Relaxed structures: I4/mcm W5Si3(110) on Fd-3m C(110)

1 cell of W5Si3(110) on 4 of C(110), with [001] along [1-10]; the film is strained by +4.9% and +2.2% in the plane and −2.4% along its normal. The learned potential PET-MAD placed the film on the substrate, for up to three pairs of terminations. DFT then relaxed up to 6 Å on each side of the interface, with the rest of the substrate held and the rest of the film rigid, and the same atoms of each slab alone.

The interface (88 C, 8 H, 12 Si and 20 W atoms), relaxed in r2SCAN+rVV10:
128
Lattice="-5.0329 0 0 -2.5165 -7.1176 0 0 0 40.32" pbc="T T F"
H -5.034 -5.921 6.547
H -2.518 -5.921 6.547
H -6.292 -3.867 6.548
H -3.775 -3.867 6.548
H -5.034 -2.362 6.547
H -2.518 -2.362 6.547
H -3.775 -0.309 6.548
H -1.259 -0.309 6.548
C -5.033 -5.32 7.459
C -2.517 -5.32 7.459
C -6.291 -4.468 7.459
C -3.775 -4.468 7.459
C -5.033 -1.761 7.459
C -2.517 -1.761 7.459
C -3.775 -0.909 7.459
C -1.258 -0.909 7.459
C -6.292 -7.115 8.687
C -3.775 -7.115 8.687
C -5.033 -6.232 8.688
C -2.517 -6.232 8.688
C -3.775 -3.556 8.687
C -1.259 -3.556 8.687
C -5.033 -2.673 8.688
C -2.517 -2.673 8.688
C -5.033 -5.339 9.944
C -2.516 -5.339 9.944
C -6.292 -4.449 9.943
C -3.775 -4.449 9.943
C -5.033 -1.78 9.944
C -2.516 -1.78 9.944
C -3.775 -0.89 9.943
C -1.259 -0.89 9.943
C -5.033 -6.228 11.198
C -2.517 -6.228 11.198
C -3.775 -3.559 11.198
C -1.258 -3.559 11.198
C -5.033 -2.669 11.198
C -2.517 -2.669 11.198
C -3.775 0 11.198
C -1.258 0 11.198
C -5.033 -5.338 12.456
C -2.517 -5.338 12.456
C -6.291 -4.449 12.456
C -3.775 -4.449 12.456
C -5.033 -1.779 12.456
C -2.517 -1.779 12.456
C -3.775 -0.89 12.456
C -1.258 -0.89 12.456
C -5.033 -6.228 13.714
C -2.517 -6.228 13.714
C -3.775 -3.559 13.714
C -1.258 -3.559 13.714
C -5.033 -2.669 13.714
C -2.517 -2.669 13.714
C -3.775 0 13.714
C -1.258 0 13.714
C -5.033 -5.338 14.973
C -2.517 -5.338 14.973
C -6.291 -4.449 14.973
C -3.775 -4.449 14.973
C -5.033 -1.779 14.973
C -2.517 -1.779 14.973
C -3.775 -0.89 14.973
C -1.258 -0.89 14.973
C -5.033 -6.228 16.231
C -2.517 -6.228 16.231
C -3.775 -3.559 16.231
C -1.258 -3.559 16.231
C -5.033 -2.669 16.231
C -2.517 -2.669 16.231
C -3.775 0 16.231
C -1.258 0 16.231
C -5.034 -5.334 17.485
C -2.516 -5.338 17.491
C -6.292 -4.444 17.48
C -3.773 -4.445 17.481
C -5.034 -1.777 17.498
C -2.517 -1.782 17.51
C -3.777 -0.894 17.488
C -1.256 -0.894 17.489
C -5.033 -6.261 18.723
C -6.282 -3.546 18.749
C -3.787 -3.546 18.748
C -3.781 0.001 18.748
C -3.768 -7.116 18.75
C -2.515 -6.229 18.752
C -5.035 -2.666 18.767
C -2.518 -2.698 18.785
C -6.268 -4.462 19.931
C -3.796 -4.464 19.926
C -5.032 -5.369 19.965
C -2.516 -5.27 19.972
C -5.032 -1.757 20.047
C -2.515 -1.744 20.033
C -3.76 -0.914 19.985
C -1.271 -0.916 19.988
W -5.038 -7.107 21.59
W -5.017 -3.971 21.647
Si -2.522 -5.881 21.706
W -2.522 -3.037 22.466
W -5.037 -1.138 22.48
Si -2.526 -0.869 23.846
W -3.769 -5.565 23.875
W -6.294 -5.546 23.874
Si -5.023 -3.196 23.931
W -2.514 -3.085 25.138
W -5.037 -0.949 25.13
Si -2.51 -5.583 26.118
W -5.044 -7.039 26.157
W -5.017 -4.142 26.197
Si -3.77 -2.026 27.161
Si -1.254 -2.025 27.164
W -2.513 -7.037 28.138
W -2.514 -4.13 28.139
Si -5.029 -5.583 28.233
W -5.025 -3.091 29.162
W -2.511 -0.963 29.164
W -6.293 -5.583 30.423
W -3.763 -5.583 30.423
Si -2.508 -3.179 30.491
Si -5.028 -0.872 30.49
W -5.023 -3.185 31.854
W -2.512 -0.865 31.855
W -2.511 -6.992 32.771
Si -5.027 -5.583 32.778
W -2.516 -4.168 32.769
Si -3.775 -2.018 33.815
Si -1.26 -2.026 33.807

The strained slab of I4/mcm W5Si3(110) alone (12 Si and 20 W atoms), relaxed in r2SCAN+rVV10:
32
Lattice="-5.0329 0 0 -2.5165 -7.1176 0 0 0 25.6" pbc="T T F"
Si -2.519 -5.548 6.558
W -5.038 -6.799 6.84
W -5.033 -4.298 6.84
W -2.578 -3.142 7.707
W -4.976 -0.836 7.707
W -3.779 -5.563 9.021
W -6.292 -5.533 9.021
Si -5.055 -3.109 8.962
Si -2.499 -0.869 8.963
W -2.531 -3.071 10.293
W -5.023 -0.907 10.293
W -5.037 -7.017 11.298
Si -2.519 -5.547 11.263
W -5.034 -4.079 11.298
Si -3.776 -1.99 12.314
Si -1.26 -1.99 12.317
W -2.52 -7.001 13.29
W -2.52 -4.094 13.292
Si -5.035 -5.547 13.385
W -5.032 -3.055 14.315
W -2.517 -0.927 14.316
W -6.299 -5.547 15.576
W -3.769 -5.547 15.575
Si -2.514 -3.143 15.644
Si -5.035 -0.836 15.643
W -5.03 -3.15 17.006
W -2.519 -0.829 17.008
W -2.517 -6.956 17.923
Si -5.034 -5.547 17.931
W -2.522 -4.132 17.922
Si -3.781 -1.983 18.967
Si -1.266 -1.99 18.959

The strained slab of I4/mcm W5Si3(110) alone (12 Si and 20 W atoms), relaxed in r2SCAN+rVV10:
32
Lattice="-5.0329 0 0 -2.5165 -7.1176 0 0 0 25.92" pbc="T T F"
Si -4.994 -0.196 6.586
Si -6.253 -3.755 7.285
W -3.698 -5.149 7.466
W -3.774 -2.363 7.465
W -6.048 -6.183 8.301
W -1.424 -1.328 8.3
Si -3.736 -6.174 9.675
W -2.474 -3.836 9.661
W -5.002 -3.674 9.66
Si -3.736 -1.336 9.673
W -6.223 -6.217 10.961
W -1.249 -1.295 10.96
Si -6.256 -3.756 11.903
W -3.734 -5.21 11.984
W -3.741 -2.302 11.98
Si -4.995 -0.198 12.958
Si -2.477 -0.198 12.955
W -6.254 -5.209 13.932
W -1.221 -2.302 13.933
Si -3.736 -3.756 14.027
W -3.727 -6.246 14.963
W -3.74 -1.267 14.962
W -4.987 -3.802 16.233
W -2.476 -3.709 16.227
Si -6.238 -6.175 16.261
Si -1.225 -1.336 16.263
W -3.573 -6.176 17.649
W -3.889 -1.339 17.646
W -6.221 -5.16 18.486
W -1.255 -2.353 18.484
Si -3.724 -3.759 18.607
Si -2.475 -0.197 19.396
